Relaxed surfaces of GaSi2Ti3Fe3 (P-62m)

Miller indices refer to the conventional cell with roughly a = 6.5 Å, c = 3.4 Å. A slab's termination, or an adsorbate's site, needn't be the most stable one. Unless it was free, the lattice is the bulk crystal's, which may come from another functional.

A (11-21) slab (30 Fe, 10 Ga, 20 Si and 30 Ti atoms), relaxed in r2SCAN with the first 30 atoms held:
90
Lattice="9.2838 0 0 0 11.3814 0 0 0 25.1476" pbc="T T F"
Ti 7.819 2.344 10.622
Ti 3.178 3.347 10.622
Ti 3.178 8.035 10.622
Ti 7.819 9.037 10.622
Si 1.067 1.89 10.837
Si 5.708 3.801 10.837
Si 5.708 7.58 10.837
Si 1.067 9.492 10.837
Ga 4.509 0 11.99
Ga 9.151 5.691 11.99
Fe 6.916 0 12.079
Fe 2.274 5.691 12.079
Ti 0.256 0 12.39
Ti 4.898 5.691 12.39
Fe 2.733 1.534 12.55
Fe 7.375 4.157 12.55
Fe 7.375 7.225 12.55
Fe 2.733 9.847 12.55
Ti 5.435 2.344 12.942
Ti 0.793 3.347 12.942
Ti 0.793 8.035 12.942
Ti 5.435 9.037 12.942
Si 7.965 1.89 13.157
Si 3.323 3.801 13.157
Si 3.323 7.58 13.157
Si 7.965 9.492 13.157
Ga 2.124 0 14.31
Ga 6.766 5.691 14.31
Fe 4.531 0 14.399
Fe 9.173 5.691 14.399
Ga 9.167 0 7.033
Ga 4.525 5.691 7.033
Fe 2.226 0 7.606
Fe 6.867 5.691 7.606
Ti 5.117 0 8.013
Fe 7.482 1.478 8.006
Fe 2.84 4.213 8.006
Ti 0.475 5.691 8.013
Fe 2.84 7.169 8.006
Fe 7.482 9.903 8.006
Si 3.433 1.927 8.32
Ti 0.875 2.226 8.345
Ti 5.517 3.464 8.345
Si 8.075 3.764 8.32
Si 8.075 7.618 8.32
Ti 5.517 7.917 8.345
Ti 0.875 9.155 8.345
Si 3.433 9.454 8.32
Fe 0.115 0 9.669
Fe 4.757 5.691 9.669
Ga 6.995 0 9.787
Ga 2.353 5.691 9.787
Ti 2.653 0 10.021
Ti 7.295 5.691 10.021
Fe 5.124 1.519 10.128
Fe 0.482 4.172 10.128
Fe 0.482 7.21 10.128
Fe 5.124 9.862 10.128
Ti 7.271 0 14.8
Ti 2.629 5.691 14.8
Fe 0.329 1.512 14.939
Fe 4.971 4.179 14.939
Fe 4.971 7.202 14.939
Fe 0.329 9.87 14.939
Ti 3.063 2.33 15.255
Ti 7.705 3.36 15.255
Ti 7.705 8.021 15.255
Ti 3.063 9.051 15.255
Si 5.608 1.864 15.415
Si 0.966 3.826 15.415
Si 0.966 7.555 15.415
Si 5.608 9.517 15.415
Fe 2.245 0 16.773
Fe 6.887 5.691 16.773
Ga 9.135 0 16.933
Ga 4.493 5.691 16.933
Ti 4.823 0 17.006
Ti 0.181 5.691 17.006
Fe 7.277 1.504 17.085
Fe 2.635 4.187 17.085
Fe 2.635 7.194 17.085
Fe 7.277 9.878 17.085
Ti 0.705 2.442 17.459
Ti 5.347 3.249 17.459
Ti 5.347 8.132 17.459
Ti 0.705 8.94 17.459
Si 3.218 1.912 17.844
Si 7.86 3.778 17.844
Si 7.86 7.603 17.844
Si 3.218 9.469 17.844

A (11-21) slab (30 Fe, 10 Ga, 20 Si and 30 Ti atoms, net moment 0.1 μB), relaxed in r2SCAN with the first 32 atoms held:
90
Lattice="9.2838 0 0 0 11.3814 0 0 0 26.3003" pbc="T T F"
Ga 2.124 0 11.99
Ga 6.766 5.691 11.99
Fe 4.531 0 12.079
Fe 9.173 5.691 12.079
Ti 7.155 0 12.39
Ti 2.513 5.691 12.39
Fe 0.348 1.534 12.55
Fe 4.99 4.157 12.55
Fe 4.99 7.225 12.55
Fe 0.348 9.847 12.55
Ti 3.05 2.344 12.942
Ti 7.691 3.347 12.942
Ti 7.691 8.035 12.942
Ti 3.05 9.037 12.942
Si 5.58 1.89 13.157
Si 0.939 3.801 13.157
Si 0.939 7.58 13.157
Si 5.58 9.492 13.157
Ga 9.023 0 14.31
Ga 4.381 5.691 14.31
Fe 2.146 0 14.399
Fe 6.788 5.691 14.399
Ti 4.77 0 14.711
Ti 0.128 5.691 14.711
Fe 7.246 1.534 14.87
Fe 2.605 4.157 14.87
Fe 2.605 7.225 14.87
Fe 7.246 9.847 14.87
Ti 0.665 2.344 15.262
Ti 5.307 3.347 15.262
Ti 5.307 8.035 15.262
Ti 0.665 9.037 15.262
Ga 2.196 5.691 7.048
Fe 4.541 5.691 7.579
Fe 8.964 0 7.717
Ti 2.859 0 7.991
Fe 5.218 1.414 7.988
Fe 0.513 4.198 8.024
Ti 7.476 5.691 7.957
Fe 0.513 7.184 8.024
Fe 5.218 9.967 7.988
Si 1.13 1.898 8.26
Ti 3.196 3.459 8.337
Si 5.763 3.771 8.261
Si 5.763 7.61 8.261
Ti 3.196 7.922 8.337
Si 1.13 9.484 8.26
Ti 7.884 2.353 8.409
Ti 7.884 9.028 8.409
Fe 7.128 0 9.452
Fe 2.429 5.691 9.656
Ga 4.715 0 9.819
Ga 0.032 5.691 9.798
Ti 0.322 0 10.004
Ti 4.951 5.691 9.988
Fe 2.799 1.5 10.135
Fe 7.444 4.177 10.134
Fe 7.444 7.204 10.134
Fe 2.799 9.882 10.135
Ti 5.472 2.429 10.579
Ti 0.834 3.269 10.586
Ti 0.834 8.112 10.586
Ti 5.472 8.953 10.579
Si 3.348 3.811 10.846
Si 3.348 7.571 10.846
Si 7.986 1.863 10.856
Si 7.986 9.519 10.856
Si 3.198 1.869 15.427
Si 7.835 3.822 15.425
Si 7.835 7.56 15.425
Si 3.198 9.512 15.427
Ga 6.652 0 16.789
Fe 9.054 0 16.761
Ga 2.092 5.691 16.824
Fe 4.478 5.691 16.769
Ti 2.287 0 16.974
Ti 7.052 5.691 17.007
Fe 4.868 1.582 17.105
Fe 0.221 4.208 17.095
Fe 0.221 7.173 17.095
Fe 4.868 9.799 17.105
Ti 7.542 2.426 17.446
Ti 7.542 8.955 17.446
Ti 2.913 3.204 17.484
Ti 2.913 8.177 17.484
Si 5.443 3.8 17.849
Si 5.443 7.582 17.849
Si 0.729 1.922 17.861
Si 0.729 9.459 17.861
Ga 4.245 0 18.78

A (20-21) slab (30 Fe, 10 Ga, 20 Si and 30 Ti atoms, net moment 1.1 μB), relaxed in r2SCAN with the first 28 atoms held:
90
Lattice="9.2838 0 0 -4.5139 12.2909 0 0 0 25.4419" pbc="T T F"
Si 0.939 0.453 10.917
Ti 2.513 2.493 10.92
Si -1.318 6.599 10.917
Ti 0.256 8.638 10.92
Fe 4.99 3.853 11.647
Fe 2.733 9.999 11.647
Si 0.939 3.953 12.343
Ti -1.592 4.455 12.315
Si -1.318 10.098 12.343
Ti -3.849 10.601 12.315
Fe 2.605 0.136 12.637
Fe 0.348 6.281 12.637
Ga 4.381 1.768 12.698
Ti 3.05 5.384 12.694
Ga 2.124 7.913 12.698
Ti 0.793 11.529 12.694
Fe 6.788 1.735 12.779
Fe 4.531 7.88 12.779
Ti 0.128 1.617 13.068
Si 5.58 5.723 13.065
Ti -2.129 7.762 13.068
Si 3.323 11.868 13.065
Fe 2.605 2.977 13.795
Fe 0.348 9.123 13.795
Si 7.837 3.077 14.492
Ti 5.307 3.579 14.463
Si 5.58 9.223 14.492
Ti 3.05 9.725 14.463
Fe 0.443 5.507 7.647
Si 5.767 5.792 7.907
Si 3.435 11.785 7.949
Ga -2.429 9.91 8.149
Ti 0.898 12.195 8.103
Ga -0.251 3.271 8.151
Ti 3.269 6.209 8.181
Fe 5.167 8.053 8.404
Ti 0.846 0.856 8.488
Fe 7.248 1.653 8.483
Ti -1.488 7.308 8.52
Si 3.369 1.475 8.596
Fe 2.142 3.541 8.589
Si 1.102 7.593 8.569
Fe -0.085 9.673 8.661
Ti 4.906 3.532 8.823
Ti 2.685 9.556 8.921
Fe 7.437 4.797 9.318
Fe 5.051 10.875 9.461
Ti 0.784 5.332 10.12
Ti -1.448 11.54 10.135
Si 3.311 4.828 10.249
Si 1.068 10.981 10.26
Fe 5.039 1.056 10.378
Fe 2.747 7.19 10.436
Ga 6.799 2.741 10.549
Ti 5.445 6.241 10.54
Fe -2.31 8.808 10.538
Ti 7.693 0.144 10.554
Fe -0.067 2.62 10.573
Ga 4.563 8.789 10.598
Ga 1.963 0.882 14.825
Ti 0.658 4.518 14.84
Fe 7.209 5.385 14.84
Ga -0.322 7.06 14.829
Fe 4.383 0.877 14.948
Ti -1.616 10.634 14.852
Fe 4.908 11.552 14.869
Fe 2.104 7.007 14.975
Si 3.215 4.847 15.156
Si 0.928 11.006 15.172
Ti 7.017 0.772 15.279
Ti 4.799 6.896 15.303
Fe 0.239 2.118 15.99
Fe -2.104 8.22 16.067
Ti 2.88 2.744 16.525
Ti 0.545 8.916 16.539
Si 5.365 2.272 16.794
Fe 4.931 4.675 16.845
Si 3.077 8.422 16.8
Fe 2.681 10.764 16.773
Ti 7.611 3.551 16.885
Ti 5.226 9.939 16.874
Fe -0.063 6.065 16.974
Fe -2.545 12.218 17.01
Ti 2.412 5.94 17.235
Ti -0.05 12.151 17.175
Ga 8.795 0.217 17.292
Ga 6.869 6.081 17.272
Si 0.843 3.935 17.427
Si -1.521 10.093 17.466
Fe 4.796 7.126 17.751

A (10-10) slab (6 Fe, 2 Ga, 4 Si and 6 Ti atoms, net moment 1 μB), relaxed in r2SCAN with the first 7 atoms held:
18
Lattice="3.3273 0 0 0 6.4735 0 0 0 24.5472" pbc="T T F"
Fe 1.664 5.629 9.972
Fe 1.664 1.735 11.507
Ti 0 3.788 11.507
Ga 0 6.466 11.507
Fe 1.664 5.629 13.041
Si 1.664 3.24 13.396
Ti 0 1.32 13.85
Fe 1.664 2.372 7.391
Si 1.664 6.446 7.614
Ti 0 4.572 8.233
Ti 0 1.337 9.102
Si 1.664 3.245 9.642
Ti 0 4.521 14.916
Si 1.664 0.005 15.242
Fe 1.664 2.377 15.739
Ti 0 0.404 17.078
Fe 1.664 4.984 17.08
Ga 0 3.217 17.372

A (10-11) slab (24 Fe, 8 Ga, 16 Si and 24 Ti atoms), relaxed in r2SCAN with the first 28 atoms held:
72
Lattice="7.2785 0 0 1.521 11.7598 0 0 0 25.6326" pbc="T T F"
Ti 2.532 1.97 10.873
Ga 1.351 4.391 10.875
Ti 6.932 7.85 10.873
Ga 5.751 10.271 10.875
Si 0.6 0.339 11.355
Si 5 6.219 11.355
Fe 7.125 2.631 11.551
Fe 4.246 8.51 11.551
Ti 5.411 0.627 12.053
Ti 2.532 6.507 12.053
Fe 7.125 5.6 12.323
Fe 4.246 11.48 12.323
Ti 4.727 3.955 12.555
Ti 1.848 9.835 12.555
Fe 2.14 3.819 13.078
Fe 6.54 9.699 13.078
Si 3.479 1.817 13.268
Si 7.878 7.697 13.268
Ti 1.011 1.226 13.737
Ga 7.109 3.647 13.739
Ti 5.411 7.105 13.737
Ga 4.23 9.527 13.739
Si 3.479 5.474 14.219
Si 7.878 11.354 14.219
Fe 5.604 1.886 14.415
Fe 2.725 7.766 14.415
Ti 1.011 5.762 14.917
Ti 5.411 11.642 14.917
Fe 5.205 5.236 7.516
Fe 2.326 11.116 7.516
Si 6.577 3.313 7.566
Si 3.698 9.193 7.566
Ga 2.754 5.199 7.826
Ga 7.154 11.079 7.826
Ti 4.119 2.807 8.106
Ti 1.24 8.687 8.106
Si 2.167 1.13 8.406
Si 6.567 7.009 8.406
Fe 1.35 3.362 8.66
Fe 5.75 9.241 8.66
Ti 6.946 1.352 9.171
Ti 4.067 7.232 9.171
Fe 4.225 0.478 9.439
Fe 1.347 6.358 9.439
Ti 6.26 4.736 9.704
Ti 3.381 10.615 9.704
Fe 3.657 4.552 10.144
Fe 8.057 10.431 10.144
Si 5.019 2.558 10.424
Si 2.14 8.438 10.424
Fe 5.577 4.748 15.291
Fe 2.698 10.628 15.291
Ti 3.252 3.225 15.473
Ti 7.652 9.105 15.473
Fe 0.641 3.088 15.938
Fe 5.041 8.968 15.938
Si 1.9 1.06 16.025
Si 6.299 6.94 16.025
Ti 6.792 0.343 16.586
Ti 3.913 6.223 16.586
Ga 5.751 2.697 16.836
Ga 2.873 8.576 16.836
Fe 3.915 1.201 17.273
Si 1.839 4.796 17.274
Fe 1.037 7.081 17.273
Si 6.239 10.676 17.274
Ti 6.572 5.054 17.615
Ti 3.693 10.934 17.615
Fe 3.976 3.935 17.793
Fe 8.376 9.815 17.793
Ti 1.842 2.345 18.091
Ti 6.242 8.225 18.091
